Relaxed structures: P63/mmc La(0001) on F-43m ZnS(110)

10 cells of La(0001) on 6 of ZnS(110), with [1-100] along [1-1-2]; the film is strained by +1.3% and −0.8% in the plane and −0.2% along its normal. The learned potential PET-MAD placed the film on the substrate, for up to three pairs of terminations. DFT then relaxed up to 6 Å on each side of the interface, with the rest of the substrate held and the rest of the film rigid, and the same atoms of each slab alone.

The interface (La40S60Zn60), relaxed in r2SCAN+rVV10:
160
Lattice="3.7975 5.3705 0 -15.19 10.7409 0 0 0 43.2" pbc="T T F"
S -3.799 4.121 7.537
S -0.002 4.121 7.537
S -11.394 9.491 7.537
S -7.597 9.491 7.537
S -3.799 9.491 7.537
S -11.394 14.861 7.537
Zn -1.902 3.068 8.102
Zn 1.896 3.067 8.102
Zn -9.497 8.438 8.102
Zn -5.699 8.438 8.102
Zn -1.902 8.438 8.102
Zn -9.497 13.809 8.102
Zn -3.796 5.366 9.477
Zn 0.002 5.366 9.477
Zn -11.391 10.737 9.477
Zn -7.593 10.737 9.477
Zn -3.796 10.737 9.477
Zn -11.391 16.107 9.477
S -1.898 1.343 9.579
S -9.493 6.714 9.579
S -5.695 6.714 9.579
S -1.898 6.714 9.579
S -13.29 12.084 9.579
S -9.493 12.084 9.579
S -3.796 4.047 11.436
S 0.001 4.047 11.436
S -11.391 9.418 11.436
S -7.594 9.418 11.436
S -3.796 9.418 11.436
S -11.391 14.788 11.436
Zn -1.898 2.696 11.485
Zn 1.9 2.696 11.485
Zn -9.493 8.066 11.485
Zn -5.695 8.066 11.485
Zn -1.898 8.066 11.485
Zn -9.493 13.437 11.485
Zn 0 0 13.356
S -1.899 1.343 13.356
Zn -7.595 5.37 13.356
Zn -3.798 5.371 13.356
Zn 0 5.37 13.356
S -9.494 6.713 13.356
S -5.696 6.713 13.356
S -1.899 6.713 13.356
Zn -11.393 10.741 13.356
Zn -7.595 10.741 13.356
S -13.291 12.084 13.356
S -9.494 12.084 13.356
Zn -1.899 2.685 15.255
Zn 1.899 2.685 15.255
S -3.798 4.028 15.255
S 0 4.028 15.255
Zn -9.494 8.056 15.255
Zn -5.696 8.056 15.255
Zn -1.899 8.056 15.255
S -11.393 9.398 15.255
S -7.595 9.398 15.255
S -3.798 9.398 15.255
Zn -9.494 13.426 15.255
S -11.393 14.769 15.255
Zn 0 0 17.153
S -1.899 1.343 17.153
Zn -7.595 5.37 17.153
Zn -3.798 5.371 17.153
Zn 0 5.37 17.153
S -9.494 6.713 17.153
S -5.696 6.713 17.153
S -1.899 6.713 17.153
Zn -11.393 10.741 17.153
Zn -7.595 10.741 17.153
S -13.291 12.084 17.153
S -9.494 12.084 17.153
Zn -1.899 2.685 19.052
Zn 1.899 2.685 19.052
S -3.798 4.028 19.052
S 0 4.028 19.052
Zn -9.494 8.056 19.052
Zn -5.696 8.056 19.052
Zn -1.899 8.056 19.052
S -11.393 9.398 19.052
S -7.595 9.398 19.052
S -3.798 9.398 19.052
Zn -9.494 13.426 19.052
S -11.393 14.769 19.052
Zn -0.026 5.378 20.939
S -1.94 6.638 20.866
S -5.689 6.664 20.918
S 1.891 6.692 20.934
Zn -11.395 10.801 20.889
S -13.324 12.08 20.924
S -9.46 12.08 20.941
Zn -3.803 5.257 21.042
Zn 3.78 5.358 20.958
Zn -3.8 10.734 20.957
Zn -7.534 10.778 20.962
S -9.453 6.806 21.058
Zn -5.78 8.082 22.723
S -3.778 9.257 22.725
Zn -1.855 2.644 22.81
Zn 1.854 2.677 22.772
S -11.46 9.552 22.802
Zn -9.465 13.424 22.808
S -11.403 14.718 22.812
S -0.03 4.091 22.88
Zn -9.513 8.28 22.897
S -3.877 3.847 22.974
Zn -2.031 7.632 22.996
S -7.536 9.611 22.99
Zn -3.749 5.808 24.578
S -5.914 6.696 24.619
S -1.515 1.286 24.747
Zn -1.358 5.929 24.651
Zn -3.654 10.328 24.808
Zn -6.137 10.513 24.872
Zn -11.59 10.695 24.867
S -13.372 12.322 24.866
S -9.594 12.461 24.962
S -9.823 7.613 25.138
Zn -10.827 15.081 25.094
La 0.999 4.289 25.625
S -2.345 8.438 25.841
La -3.297 2.961 25.922
La -8.801 10.047 26.22
La -5.014 8.31 26.772
La -12.001 8.626 27.108
La -11.602 12.772 27.16
La -0.01 0.952 27.251
La -5.281 11.667 27.515
La -2.003 6.199 27.596
La -5.687 5.011 27.694
La 1.734 5.328 29.655
La -1.591 3.768 29.857
La -10.673 10.232 29.939
La -7.526 8.325 30.008
La -7.532 11.893 30.033
La -13.886 12.494 30.14
La -10.392 14.17 30.13
La -0.952 7.656 30.163
La -4.206 9.739 30.207
La -4.583 6.213 30.281
La -2.685 2.23 33.076
La 0.732 3.841 33.076
La -5.723 4.378 33.076
La -2.306 5.99 33.076
La -8.761 6.527 33.076
La -5.344 8.138 33.076
La -11.799 8.675 33.076
La -8.382 10.286 33.076
La -14.837 10.823 33.076
La -11.42 12.434 33.076
La -0.559 2.05 35.838
La -3.597 4.198 35.838
La -0.179 5.81 35.838
La -6.635 6.347 35.838
La -3.217 7.958 35.838
La -9.673 8.495 35.838
La -6.255 10.106 35.838
La -12.711 10.643 35.838
La -9.293 12.254 35.838
La -12.331 14.402 35.838

The strained slab of P63/mmc La(0001) alone (La40), relaxed in r2SCAN+rVV10:
40
Lattice="3.7975 5.3705 0 -15.19 10.7409 0 0 0 22.4" pbc="T T F"
La -2.829 2.395 6.862
La 0.578 3.97 6.873
La -5.864 4.532 6.868
La -2.443 6.143 6.882
La -8.905 6.68 6.864
La -5.508 8.276 6.869
La -11.949 8.82 6.877
La -8.522 10.416 6.867
La -14.966 10.977 6.865
La -11.565 12.593 6.877
La -1.594 4.108 9.702
La 1.822 5.726 9.705
La -4.638 6.259 9.71
La -1.213 7.877 9.68
La -7.67 8.408 9.686
La -4.252 10.021 9.703
La -10.713 10.551 9.706
La -7.289 12.173 9.701
La -13.746 12.708 9.694
La -10.325 14.319 9.696
La -2.743 2.403 12.782
La 0.674 4.014 12.782
La -5.781 4.552 12.782
La -2.364 6.163 12.782
La -8.819 6.7 12.782
La -5.402 8.311 12.782
La -11.857 8.848 12.782
La -8.44 10.459 12.782
La -14.895 10.996 12.782
La -11.478 12.607 12.782
La -0.617 2.223 15.543
La -3.655 4.372 15.543
La -0.237 5.983 15.543
La -6.693 6.52 15.543
La -3.275 8.131 15.543
La -9.731 8.668 15.543
La -6.313 10.279 15.543
La -12.769 10.816 15.543
La -9.351 12.427 15.543
La -12.389 14.575 15.543
